Relaxed crystal structures

La4OsSi (C2/c), relaxed in r2SCAN:
{"group": "C2/c", "cell": {"a": 9.118, "b": 14.039, "c": 6.444, "beta": 120.46}, "sites": [["La", "8f", 0.1207, 0.1823, 0.0809], ["La", "8f", 0.2158, 0.4362, 0.3132], ["Os", "4e", 0, 0.0025, 0.25], ["Si", "4e", 0, 0.6264, 0.25]]}

La3CoZn (Pmc21), relaxed in r2SCAN:
{"group": "Pmc2_1", "cell": {"a": 4.095, "b": 7.179, "c": 9.122}, "sites": [["La", "2a", 0, 0.8037, 0], ["La", "2b", 0.5, 0.8987, 0.7007], ["La", "2b", 0.5, 0.6253, 0.3321], ["Co", "2a", 0, 0.108, 0.9167], ["Zn", "2a", 0, 0.385, 0.1086]]}

La3RuIn (Cmcm), relaxed in r2SCAN:
{"group": "Cmcm", "cell": {"a": 4.05, "b": 14.517, "c": 10.825}, "sites": [["La", "4c", 0, 0.9454, 0.25], ["La", "8f", 0, 0.6339, 0.0412], ["Ru", "4a", 0, 0, 0], ["In", "4c", 0, 0.2578, 0.25]]}

La3RuIn (Ama2), no spin, relaxed in r2SCAN:
{"group": "Ama2", "cell": {"a": 10.824, "b": 14.506, "c": 4.062}, "sites": [["La", "4b", 0.25, 0.0555, 0], ["La", "8c", 0.0419, 0.3667, 0.0013], ["Ru", "4a", 0, 0, 0.054], ["In", "4b", 0.25, 0.2434, 0.4964]]}

La2Te (I4/mmm), relaxed in r2SCAN:
{"group": "I4/mmm", "cell": {"a": 4.606, "c": 18.269}, "sites": [["La", "4c", 0, 0.5, 0], ["La", "4e", 0, 0, 0.1793], ["Te", "4e", 0, 0, 0.3617]]}

La4OsSi (P21/m), relaxed in r2SCAN:
{"group": "P2_1/m", "cell": {"a": 8.185, "b": 4.756, "c": 8.965, "beta": 83}, "sites": [["La", "2e", 0.6419, 0.25, 0.0609], ["La", "2e", 0.1602, 0.25, 0.3883], ["La", "2e", 0.4869, 0.25, 0.6646], ["La", "2e", 0.0283, 0.25, 0.8331], ["Os", "2e", 0.238, 0.25, 0.0661], ["Si", "2e", 0.762, 0.25, 0.3948]]}
